Relaxed structures from a DFT study of an adlayer of iPr-amd on Ni-terminated δ-Ni2Si(100) (axes b < a < c)

They can include metastable forms and reference structures, such as a clean host or a free molecule. Learned potentials proposed many of the starting structures, and made any amorphous part.

A slab (C24H51N6Ni72Si36), relaxed in rev-vdW-DF2 with the first 48 atoms held:
189
Lattice="13.1821 0 0 -5.6624 11.904 0 0 0 27.5" pbc="T T F"
Ni -0.02 1.707 6
Ni 10.021 3.691 6
Ni 6.881 5.675 6
Ni 3.74 7.659 6
Ni 0.599 9.643 6
Ni -2.542 11.627 6
Ni 4.464 1.849 6.646
Ni 1.323 3.833 6.646
Ni -1.818 5.817 6.646
Ni 8.223 7.801 6.646
Ni 5.083 9.785 6.646
Ni 1.942 11.769 6.646
Si 8.826 1.8 6.872
Si 5.686 3.784 6.872
Si 2.545 5.768 6.872
Si -0.596 7.752 6.872
Si -3.737 9.736 6.872
Si 6.305 11.72 6.872
Si 2.235 1.8 7.232
Si -0.905 3.784 7.232
Si 9.136 5.768 7.232
Si 5.995 7.752 7.232
Si 2.854 9.736 7.232
Si -0.286 11.72 7.232
Ni 11.055 1.849 7.459
Ni 7.914 3.833 7.459
Ni 4.773 5.817 7.459
Ni 1.632 7.801 7.459
Ni -1.508 9.785 7.459
Ni -4.649 11.769 7.459
Ni 6.571 1.707 8.104
Ni 3.43 3.691 8.104
Ni 0.289 5.675 8.104
Ni -2.851 7.659 8.104
Ni 7.19 9.643 8.104
Ni 4.049 11.627 8.104
Ni 3.47 0.277 8.508
Ni 0.33 2.261 8.508
Ni 10.371 4.245 8.508
Ni 7.23 6.229 8.508
Ni 4.09 8.213 8.508
Ni 0.949 10.197 8.508
Ni 12.169 0.135 9.154
Ni 9.028 2.119 9.154
Ni 5.887 4.103 9.154
Ni 2.747 6.087 9.154
Ni -0.394 8.071 9.154
Ni -3.535 10.055 9.154
Si 8.422 8.111 9.249
Si 7.803 0.2 9.35
Si -1.608 6.123 9.332
Si 4.648 2.168 9.38
Si 1.523 4.135 9.356
Si 5.288 10.113 9.356
Si 1.185 0.157 9.767
Si 11.219 2.1 9.811
Si 8.103 4.1 9.763
Si 4.95 6.104 9.761
Si 1.801 8.094 9.77
Si -1.327 10.078 9.784
Ni 5.552 0.114 9.923
Ni -0.726 4.059 9.922
Ni 9.328 6.049 9.878
Ni 6.176 8.045 9.872
Ni 3.042 10.043 9.867
Ni 2.409 2.079 10.002
Ni 0.616 6.176 10.519
Ni 10.048 0.173 10.615
Ni 6.857 2.211 10.553
Ni 3.742 4.202 10.563
Ni -2.505 8.149 10.556
Ni 7.477 10.13 10.585
Ni 10.097 3.738 11.047
Ni 6.915 5.721 11.028
Ni 3.758 7.745 11.008
Ni 0.67 9.755 11.035
Ni -0.003 1.777 11.074
Ni -2.501 11.711 11.066
Ni 8.233 7.767 11.436
Ni 4.406 1.858 11.636
Ni 1.318 3.779 11.602
Ni -1.853 5.812 11.573
Ni 5.114 9.734 11.607
Ni 1.943 11.823 11.574
Si -3.733 9.695 12.015
Si 5.65 3.779 12.143
Ni 7.94 3.789 12.105
Si 2.49 5.73 12.121
Si 2.862 9.725 12.135
Ni -4.687 11.748 12.112
Si 9.124 5.774 12.189
Ni 4.761 5.86 12.164
Si -0.675 7.675 12.198
Si 6.048 7.732 12.167
Ni 1.589 7.799 12.187
Ni -1.476 9.784 12.193
Ni 11.011 1.792 12.256
Si -0.918 3.762 12.259
Si 6.239 11.587 12.28
Si -0.295 11.771 12.261
Si 8.774 1.672 12.595
Si 2.224 1.844 12.572
Ni 0.264 5.649 12.856
Ni 6.475 1.781 12.985
Ni 3.466 3.803 12.952
Ni -2.979 7.721 12.96
Ni 7.366 9.432 13.05
Ni 3.992 11.486 13.072
H -4.474 11.772 13.988
N 7.999 1.771 14.34
H 8.755 3.684 14.338
N 1.962 1.714 14.409
H 0.834 10.044 14.603
H 5.009 7.635 14.657
H 1.69 8.512 14.709
N 3.04 3.714 14.811
H -1.309 7.605 14.824
N -3.333 7.822 14.831
N 2.972 11.484 14.774
C 1.356 0.47 14.919
H 1.674 6.054 14.926
N 7.674 8.75 14.869
H -2.409 5.32 14.96
H 4.074 5.455 14.978
H 5.897 9.748 15.029
C 7.864 0.589 15.08
H -0.56 1.481 15.053
C 8.392 2.992 15.126
H 3.654 9.589 15.099
H -2.404 11.372 15.108
H 6.384 3.811 15.178
C 1.512 9.459 15.242
C 2.291 2.728 15.257
H 6.877 11.637 15.273
C 8.687 8.072 15.447
C -0.048 0.624 15.516
H 10.389 2.207 15.461
C 2.842 10.2 15.516
C 3.383 4.901 15.633
C -2.104 7.391 15.559
C 5.494 7.758 15.639
C 6.418 8.986 15.636
C -3.32 11.515 15.706
C 7.259 3.719 15.84
C -2.004 5.881 15.815
H 6.043 6.826 15.835
H 5.998 1.284 15.859
H -0.944 5.597 15.922
C 2.184 5.82 15.88
H -3.761 10.523 15.88
C 9.566 2.652 16.042
H 7.6 4.736 16.096
C 6.797 0.592 16.153
H 0.985 9.223 16.179
H 2.523 6.771 16.32
H 0.691 11.504 16.287
H 4.704 7.859 16.399
H 9.936 3.56 16.535
H -0.056 0.746 16.608
C 1.701 2.731 16.647
H 0.63 2.98 16.578
H 1.448 5.374 16.566
H -1.765 9.294 16.571
H 2.627 0.044 16.678
H -2.52 5.562 16.733
H 9.274 1.939 16.83
H 6.955 3.225 16.774
C -1.71 8.219 16.791
H 4.6 3.59 16.909
C 4.159 4.595 16.937
C 8.52 7.535 16.863
H 9.172 6.674 17.019
H 7.494 7.205 17.044
H -0.666 7.976 17.045
C 6.589 9.625 17.037
C 3.12 10.356 17.019
H 7.202 0.918 17.125
H 1.779 1.752 17.13
H 4.978 5.316 17.061
H 7.557 10.133 17.13
H 5.814 10.384 17.186
H 3.931 11.076 17.197
H 2.178 3.463 17.292
H 3.425 9.386 17.438
H 8.76 8.288 17.626
H 2.237 10.687 17.579
H -2.314 8.008 17.682
H 3.531 4.673 17.837
H 6.499 8.9 17.857

A slab (C24H51N6Ni72Si36), relaxed in rev-vdW-DF2 with the first 48 atoms held:
189
Lattice="13.1821 0 0 -5.6624 11.904 0 0 0 27.5" pbc="T T F"
Ni -0.02 1.707 6
Ni 10.021 3.691 6
Ni 6.881 5.675 6
Ni 3.74 7.659 6
Ni 0.599 9.643 6
Ni -2.542 11.627 6
Ni 4.464 1.849 6.646
Ni 1.323 3.833 6.646
Ni -1.818 5.817 6.646
Ni 8.223 7.801 6.646
Ni 5.083 9.785 6.646
Ni 1.942 11.769 6.646
Si 8.826 1.8 6.872
Si 5.686 3.784 6.872
Si 2.545 5.768 6.872
Si -0.596 7.752 6.872
Si -3.737 9.736 6.872
Si 6.305 11.72 6.872
Si 2.235 1.8 7.232
Si -0.905 3.784 7.232
Si 9.136 5.768 7.232
Si 5.995 7.752 7.232
Si 2.854 9.736 7.232
Si -0.286 11.72 7.232
Ni 11.055 1.849 7.459
Ni 7.914 3.833 7.459
Ni 4.773 5.817 7.459
Ni 1.632 7.801 7.459
Ni -1.508 9.785 7.459
Ni -4.649 11.769 7.459
Ni 6.571 1.707 8.104
Ni 3.43 3.691 8.104
Ni 0.289 5.675 8.104
Ni -2.851 7.659 8.104
Ni 7.19 9.643 8.104
Ni 4.049 11.627 8.104
Ni 3.47 0.277 8.508
Ni 0.33 2.261 8.508
Ni 10.371 4.245 8.508
Ni 7.23 6.229 8.508
Ni 4.09 8.213 8.508
Ni 0.949 10.197 8.508
Ni 12.169 0.135 9.154
Ni 9.028 2.119 9.154
Ni 5.887 4.103 9.154
Ni 2.747 6.087 9.154
Ni -0.394 8.071 9.154
Ni -3.535 10.055 9.154
Si 8.423 8.11 9.248
Si -1.608 6.122 9.333
Si 7.804 0.203 9.352
Si 4.648 2.169 9.376
Si 1.523 4.135 9.363
Si 5.288 10.113 9.354
Si 1.184 0.159 9.765
Si 11.216 2.1 9.813
Si 8.101 4.097 9.768
Si 4.952 6.103 9.762
Si 1.801 8.095 9.768
Si -1.325 10.078 9.783
Ni 5.553 0.115 9.922
Ni -0.726 4.057 9.925
Ni 9.328 6.048 9.879
Ni 6.177 8.045 9.869
Ni 3.042 10.044 9.863
Ni 2.409 2.078 10.002
Ni 0.615 6.175 10.522
Ni 10.049 0.173 10.614
Ni 6.853 2.214 10.553
Ni 3.743 4.201 10.564
Ni -2.503 8.149 10.551
Ni 7.478 10.13 10.582
Ni 10.095 3.746 11.044
Ni 6.915 5.714 11.032
Ni 3.763 7.749 11.005
Ni 0.67 9.757 11.035
Ni -0.016 1.772 11.079
Ni -2.498 11.713 11.064
Ni 8.232 7.761 11.435
Ni 4.41 1.865 11.632
Ni 1.313 3.764 11.609
Ni -1.848 5.816 11.577
Ni 5.119 9.739 11.605
Ni 1.945 11.825 11.574
Si -3.735 9.694 11.999
Ni 7.94 3.783 12.12
Si 2.489 5.732 12.09
Si 2.868 9.733 12.129
Ni -4.683 11.75 12.109
Si 5.645 3.779 12.162
Si 9.128 5.768 12.191
Ni 4.76 5.861 12.167
Si -0.667 7.68 12.191
Si 6.047 7.734 12.161
Ni 1.597 7.804 12.181
Ni -1.478 9.783 12.195
Ni 10.996 1.802 12.264
Si -0.923 3.767 12.265
Si 6.242 11.6 12.278
Si -0.3 11.767 12.257
Si 8.763 1.673 12.633
Si 2.249 1.828 12.574
Ni 0.272 5.65 12.863
Ni 6.464 1.765 12.981
Ni 3.445 3.815 12.957
Ni -2.975 7.725 12.951
Ni 7.368 9.435 13.04
Ni 4 11.494 13.068
H -4.39 11.716 13.971
N 2.081 1.634 14.425
N 7.954 1.726 14.366
H 8.584 3.683 14.415
H 5.187 7.452 14.638
H 0.921 9.919 14.617
H 1.852 8.431 14.711
N 3.026 3.704 14.819
H 1.364 5.846 14.804
H -1.362 7.324 14.757
N -3.344 7.799 14.814
N 7.666 8.726 14.85
N 2.997 11.458 14.773
C 1.452 0.394 14.913
H 3.806 5.581 14.978
H 5.876 9.699 15.001
C 7.851 0.529 15.087
H -0.395 1.525 15.13
H 3.76 9.597 15.083
H -2.333 11.257 15.092
C 8.249 2.952 15.182
H 6.173 3.582 15.197
C 1.633 9.368 15.249
H 6.911 11.675 15.168
C 2.429 2.624 15.287
H 10.507 5.234 15.259
C 8.661 8.016 15.416
C 0.046 0.588 15.505
C -2.138 7.316 15.543
C 2.928 10.17 15.511
H 10.296 2.327 15.564
C 3.178 4.944 15.622
C 6.413 8.959 15.62
C 5.513 7.72 15.658
C -3.253 11.395 15.685
H 5.933 1.108 15.83
C 1.838 5.664 15.794
H -3.712 10.406 15.815
C 7.043 3.579 15.873
C -2.169 5.856 16.012
C 6.77 0.471 16.143
C 9.416 2.675 16.128
H 7.273 4.626 16.124
H -1.135 5.486 16.097
H 6.022 6.842 16.076
H -1.42 9.274 16.142
H 1.127 9.106 16.19
H 1.989 6.644 16.274
H 4.611 7.91 16.259
H 0.727 11.359 16.281
H 1.129 5.09 16.407
H 0.019 0.597 16.604
H 8.51 6.258 16.613
C -1.607 8.293 16.6
H 9.689 3.587 16.674
H -2.975 11.788 16.675
C 2.16 2.463 16.766
H 6.774 3.066 16.808
C 8.459 7.344 16.768
H 9.159 1.906 16.874
H 4.738 4.107 16.919
H 1.545 1.596 16.988
C 3.918 4.834 16.969
H -2.652 5.715 16.988
H -0.653 7.906 16.991
C 6.612 9.632 17.009
C 3.216 10.34 17.01
H 7.135 0.832 17.119
H 6.027 10.557 17.068
H 1.65 3.344 17.17
H 4.354 5.813 17.209
H 7.506 7.564 17.238
H 7.661 9.904 17.179
H 4.025 11.065 17.175
H 3.111 2.351 17.305
H 3.53 9.376 17.436
H 9.248 7.606 17.48
H -2.277 8.44 17.459
H 2.335 10.67 17.574
H 3.259 4.562 17.804
H 6.285 8.99 17.841

A slab (C32H68N8Ni72Si36), relaxed in rev-vdW-DF2 with the first 48 atoms held:
216
Lattice="13.1821 0 0 -5.6624 11.904 0 0 0 27.5" pbc="T T F"
Ni -0.02 1.707 6
Ni 10.021 3.691 6
Ni 6.881 5.675 6
Ni 3.74 7.659 6
Ni 0.599 9.643 6
Ni -2.542 11.627 6
Ni 4.464 1.849 6.646
Ni 1.323 3.833 6.646
Ni -1.818 5.817 6.646
Ni 8.223 7.801 6.646
Ni 5.083 9.785 6.646
Ni 1.942 11.769 6.646
Si 8.826 1.8 6.872
Si 5.686 3.784 6.872
Si 2.545 5.768 6.872
Si -0.596 7.752 6.872
Si -3.737 9.736 6.872
Si 6.305 11.72 6.872
Si 2.235 1.8 7.232
Si -0.905 3.784 7.232
Si 9.136 5.768 7.232
Si 5.995 7.752 7.232
Si 2.854 9.736 7.232
Si -0.286 11.72 7.232
Ni 11.055 1.849 7.459
Ni 7.914 3.833 7.459
Ni 4.773 5.817 7.459
Ni 1.632 7.801 7.459
Ni -1.508 9.785 7.459
Ni -4.649 11.769 7.459
Ni 6.571 1.707 8.104
Ni 3.43 3.691 8.104
Ni 0.289 5.675 8.104
Ni -2.851 7.659 8.104
Ni 7.19 9.643 8.104
Ni 4.049 11.627 8.104
Ni 3.47 0.277 8.508
Ni 0.33 2.261 8.508
Ni 10.371 4.245 8.508
Ni 7.23 6.229 8.508
Ni 4.09 8.213 8.508
Ni 0.949 10.197 8.508
Ni 12.169 0.135 9.154
Ni 9.028 2.119 9.154
Ni 5.887 4.103 9.154
Ni 2.747 6.087 9.154
Ni -0.394 8.071 9.154
Ni -3.535 10.055 9.154
Si 8.434 8.111 9.247
Si 4.638 2.164 9.318
Si 5.282 10.104 9.262
Si 7.81 0.208 9.374
Si -1.599 6.11 9.448
Si 1.513 4.136 9.474
Si 1.19 0.184 9.758
Si 11.211 2.158 9.784
Si 8.106 4.075 9.799
Si 4.963 6.101 9.762
Ni 6.189 8.045 9.838
Si 1.791 8.09 9.777
Ni 3.042 10.049 9.842
Si -1.33 10.053 9.786
Ni 5.564 0.116 9.871
Ni 9.326 6.059 9.866
Ni 2.397 2.071 10.033
Ni -0.711 4.058 10.018
Ni 10.056 0.239 10.502
Ni 3.727 4.188 10.548
Ni 7.529 10.145 10.536
Ni 6.863 2.208 10.567
Ni 0.587 6.159 10.585
Ni -2.513 8.104 10.62
Ni 10.08 3.819 10.985
Ni 3.767 7.745 10.992
Ni 0.669 9.791 11.012
Ni -0.125 1.786 11.105
Ni 6.961 5.65 11.064
Ni -2.468 11.691 11.055
Ni 8.204 7.781 11.441
Ni 5.135 9.745 11.476
Ni 4.455 1.851 11.556
Ni 1.982 11.85 11.63
Ni -1.83 5.713 11.75
Ni 1.291 3.653 11.779
Si 6.288 11.7 11.939
Si 5.712 3.745 12.02
Si 2.477 5.674 12.027
Si -3.761 9.71 12.031
Ni 4.764 5.843 12.128
Si 6.031 7.746 12.118
Ni 1.593 7.838 12.143
Si 2.899 9.752 12.101
Ni -4.617 11.815 12.103
Si 9.124 5.786 12.159
Si -0.727 7.651 12.242
Ni -1.487 9.749 12.2
Si -0.289 11.748 12.161
Ni 10.861 1.958 12.281
Ni 8.023 3.662 12.26
Si 2.441 1.715 12.713
Ni 4.144 11.535 12.804
Si -0.78 3.73 12.874
Ni 3.527 3.75 12.919
Ni 7.262 9.586 12.926
Ni 6.42 1.723 13.032
Ni 0.353 5.761 12.981
Si 8.655 1.539 13.1
Ni -3.133 7.758 13.107
H 11.54 1.06 14.124
H 7.585 4.204 14.053
H 0.137 1 14.224
H 1.349 8.271 14.216
H 1.077 11.018 14.199
H -3.396 11.366 14.177
H 4.899 6.263 14.276
H 2.758 7.156 14.29
H 4.634 8.483 14.379
N 2.749 1.399 14.547
H 5.748 4.737 14.549
H 9.294 3.962 14.585
H 2.728 10.643 14.638
H -1.445 10.351 14.701
C 12.401 1.113 14.816
N -0.526 3.586 14.788
N 3.522 3.558 14.832
N 7.28 9.125 14.792
H 5.842 10.552 14.819
H 4.891 0.074 14.923
N 7.782 1.561 14.863
C 8.255 4.024 14.93
N 0.443 5.718 14.903
C 1.994 7.666 14.887
N 9.314 7.925 14.932
C 5.104 5.475 15.024
C -2.953 11.902 15.035
C 1.763 10.989 15.052
H -2.547 5.505 15.25
H 2.983 5.456 15.155
C -1.557 11.293 15.272
C 3.209 2.393 15.362
H -1.893 7.819 15.359
C 8.119 8.299 15.428
C 4.829 8.833 15.401
H 12.308 0.268 15.501
H 10.222 2.236 15.549
C 0.045 4.606 15.497
C 3.8 4.837 15.535
H 8.145 4.927 15.543
C 6.078 9.688 15.466
C -0.832 2.384 15.605
H 5.671 3.008 15.643
H 2.495 8.366 15.559
C 7.625 0.41 15.701
C 7.816 2.805 15.704
C 1.15 6.738 15.724
H 3.992 9.476 15.701
H 5.674 5.942 15.839
H 1.409 10.249 15.776
C -2.809 7.555 15.91
H -0.234 8.389 16.026
H -4.417 10.694 16.013
H 4.842 7.972 16.083
C -2.695 6.058 16.187
C -3.892 11.633 16.217
H 1.017 0.514 16.328
C 10.992 2.446 16.3
H -1.371 11.059 16.334
H -0.039 2.298 16.362
C 6.479 3.045 16.384
H 1.834 6.206 16.393
H 8.544 2.62 16.507
C 0.303 7.64 16.622
H 9.61 5.652 16.705
H 6.599 7.526 16.736
C 3.392 2.068 16.827
H 10.77 3.418 16.759
H -1.835 5.872 16.839
C 7.671 7.738 16.774
H 3.878 1.093 16.932
H 6.491 4.038 16.855
C 6.201 10.25 16.902
N 7.683 0.566 16.98
C 0.247 4.412 16.993
H 8.185 6.801 16.996
H 5.478 11.074 17.002
H 10.917 1.666 17.075
C 3.756 4.993 17.07
H -3.313 9.327 17.108
H 7.192 10.648 17.14
H 6.298 2.294 17.155
H 1.05 3.683 17.174
H -0.414 7.097 17.241
C -2.79 8.374 17.221
H -3.36 11.536 17.174
H 4.025 2.792 17.326
H 3.756 6.08 17.263
H 0.983 8.181 17.301
H 2.429 2.011 17.354
H -0.653 4.024 17.482
H 2.86 4.579 17.543
H 0.522 5.336 17.5
H -1.76 8.611 17.511
H 0.98 10.679 17.492
H 4.642 4.59 17.576
H 7.841 8.422 17.612
H 3.393 10.138 17.638
H 5.937 9.505 17.665
C 1.664 11.433 17.934
H -3.24 7.829 18.063
C 2.907 10.703 18.444
H 5.66 0.686 18.739
H 3.635 11.429 18.838
C 6.574 0.189 19.095
H 2.644 10.001 19.25
H 7.209 0.948 19.577
H 0.624 11.343 19.848

A slab (C32H68N8Ni72Si36), relaxed in rev-vdW-DF2 with the first 48 atoms held:
216
Lattice="13.1821 0 0 -5.6624 11.904 0 0 0 27.5" pbc="T T F"
Ni -0.02 1.707 6
Ni 10.021 3.691 6
Ni 6.881 5.675 6
Ni 3.74 7.659 6
Ni 0.599 9.643 6
Ni -2.542 11.627 6
Ni 4.464 1.849 6.646
Ni 1.323 3.833 6.646
Ni -1.818 5.817 6.646
Ni 8.223 7.801 6.646
Ni 5.083 9.785 6.646
Ni 1.942 11.769 6.646
Si 8.826 1.8 6.872
Si 5.686 3.784 6.872
Si 2.545 5.768 6.872
Si -0.596 7.752 6.872
Si -3.737 9.736 6.872
Si 6.305 11.72 6.872
Si 2.235 1.8 7.232
Si -0.905 3.784 7.232
Si 9.136 5.768 7.232
Si 5.995 7.752 7.232
Si 2.854 9.736 7.232
Si -0.286 11.72 7.232
Ni 11.055 1.849 7.459
Ni 7.914 3.833 7.459
Ni 4.773 5.817 7.459
Ni 1.632 7.801 7.459
Ni -1.508 9.785 7.459
Ni -4.649 11.769 7.459
Ni 6.571 1.707 8.104
Ni 3.43 3.691 8.104
Ni 0.289 5.675 8.104
Ni -2.851 7.659 8.104
Ni 7.19 9.643 8.104
Ni 4.049 11.627 8.104
Ni 3.47 0.277 8.508
Ni 0.33 2.261 8.508
Ni 10.371 4.245 8.508
Ni 7.23 6.229 8.508
Ni 4.09 8.213 8.508
Ni 0.949 10.197 8.508
Ni 12.169 0.135 9.154
Ni 9.028 2.119 9.154
Ni 5.887 4.103 9.154
Ni 2.747 6.087 9.154
Ni -0.394 8.071 9.154
Ni -3.535 10.055 9.154
Si 8.431 8.113 9.249
Si 4.64 2.164 9.312
Si 5.284 10.104 9.269
Si 7.813 0.209 9.364
Si -1.601 6.11 9.444
Si 1.509 4.138 9.48
Si 1.187 0.181 9.754
Si 11.215 2.154 9.793
Si 8.107 4.077 9.799
Si 4.961 6.1 9.757
Ni 6.183 8.042 9.845
Si 1.792 8.091 9.774
Ni 3.043 10.049 9.837
Si -1.331 10.053 9.784
Ni 5.57 0.116 9.867
Ni 9.326 6.059 9.86
Ni 2.398 2.079 10.034
Ni -0.718 4.056 10.019
Ni 10.066 0.235 10.507
Ni 7.511 10.137 10.535
Ni 6.873 2.214 10.574
Ni 3.726 4.191 10.558
Ni 0.583 6.16 10.581
Ni -2.517 8.102 10.631
Ni 10.078 3.819 10.995
Ni 3.771 7.747 10.993
Ni 0.661 9.792 11.014
Ni -2.469 11.704 11.033
Ni -0.101 1.779 11.103
Ni 6.951 5.647 11.059
Ni 8.191 7.767 11.439
Ni 4.48 1.85 11.546
Ni 5.135 9.755 11.486
Ni 1.994 11.853 11.614
Ni -1.826 5.728 11.749
Ni 1.267 3.673 11.798
Si 5.696 3.74 12.038
Si 2.472 5.687 12.011
Si -3.775 9.679 12.027
Si 6.287 11.713 12.007
Ni 4.761 5.84 12.13
Si 9.127 5.782 12.148
Si 6.01 7.737 12.131
Ni 1.6 7.851 12.138
Si 2.901 9.764 12.091
Ni -4.626 11.782 12.079
Si -0.724 7.672 12.248
Ni -1.504 9.757 12.202
Si -0.269 11.736 12.16
Ni 10.895 1.961 12.283
Ni 8.007 3.687 12.263
Si 2.427 1.724 12.587
Ni 4.143 11.55 12.817
Si -0.816 3.784 12.912
Ni 3.523 3.771 12.943
Ni 7.241 9.554 12.92
Si 8.677 1.574 13.04
Ni 6.428 1.702 13.045
Ni 0.362 5.798 12.981
Ni -3.164 7.718 13.141
H -2.219 11.427 13.808
H 7.29 4.232 14.021
H 4.523 5.961 14.153
H 1.555 8.348 14.19
H 11.836 0.925 14.316
H 1.032 11.078 14.302
H 0.381 1.347 14.384
N 2.786 1.368 14.38
H 9.052 4.051 14.44
H 2.769 7.051 14.414
H 4.516 8.816 14.539
H 2.706 10.618 14.522
H -4.559 11.195 14.655
N 7.729 1.589 14.797
N -0.653 3.74 14.839
C 8.028 4.072 14.842
N 7.22 9.037 14.766
C -2.52 11.89 14.769
N 3.38 3.545 14.864
N 0.348 5.859 14.901
C 2.046 7.684 14.933
N 9.187 7.734 14.941
H 6.081 10.709 14.906
C -0.531 1.252 14.98
C 1.825 11.013 15.055
H 5.61 5.038 15.208
C 4.677 5.605 15.192
H -3.394 9.983 15.155
H 5.151 0.59 15.338
H 10.199 2.337 15.319
C 2.97 2.37 15.29
C -3.663 11.039 15.265
H 2.579 5.323 15.44
H -2.074 7.316 15.449
C 7.973 8.129 15.387
C -0.151 4.808 15.529
H 7.949 4.967 15.466
H -0.441 8.525 15.537
C 4.797 9.184 15.535
C 6.183 9.798 15.519
C 7.709 2.83 15.634
H 2.586 8.334 15.629
H -0.884 10.769 15.566
C 7.793 0.439 15.654
H 12.809 0.48 15.739
C -0.894 2.534 15.68
H 5.548 3.009 15.655
C 3.492 4.774 15.685
C 1.003 6.919 15.714
C -1.289 11.787 15.662
H 10.214 5.182 15.792
H 4.795 6.496 15.816
H 4.084 9.963 15.837
H 1.533 10.299 15.829
C -3.025 7.335 15.998
C 10.863 2.429 16.19
C 0.073 7.956 16.327
H 4.701 8.363 16.26
H -3.908 11.228 16.321
H 8.479 2.706 16.405
C 6.382 2.953 16.368
H 7.255 6.389 16.378
H -0.208 2.599 16.534
H 1.532 6.43 16.549
C 10.049 5.923 16.581
C 7.39 7.45 16.624
H 4.159 0.054 16.726
C 2.641 2.05 16.731
H 2.255 1.035 16.82
H 10.732 1.522 16.798
H 10.543 3.29 16.79
H -2.212 9.216 16.807
N 8.083 0.613 16.898
H 6.403 7.832 16.869
H 0.672 8.661 16.926
C 6.554 10.28 16.937
H 6.228 2.1 17.04
H 6.399 3.868 16.98
C -0.115 4.755 17.05
H -0.671 7.521 16.995
H 7.626 10.485 17.041
H 1.848 2.717 17.082
H 9.105 5.701 17.089
C -2.886 8.408 17.114
H 6.009 11.214 17.136
C 3.602 4.732 17.227
H -2.343 5.806 17.332
H 3.504 2.163 17.399
H 0.818 4.292 17.4
H -3.838 8.879 17.375
H 2.744 10.462 17.422
H -0.944 4.183 17.471
H -0.151 5.755 17.485
H 8.01 7.503 17.524
H 4.47 4.161 17.577
H 3.744 5.772 17.56
H 2.716 4.36 17.745
H 6.262 9.574 17.727
H 0.312 10.973 17.759
C 2.45 11.434 17.869
H -2.478 7.965 18.036
H 10.142 0.008 18.512
C 1.063 11.27 18.504
H 6.405 0.322 18.948
C 3.479 11.781 18.947
H 1.087 10.508 19.299
H 8.862 0.819 19.442
H 3.535 10.984 19.704
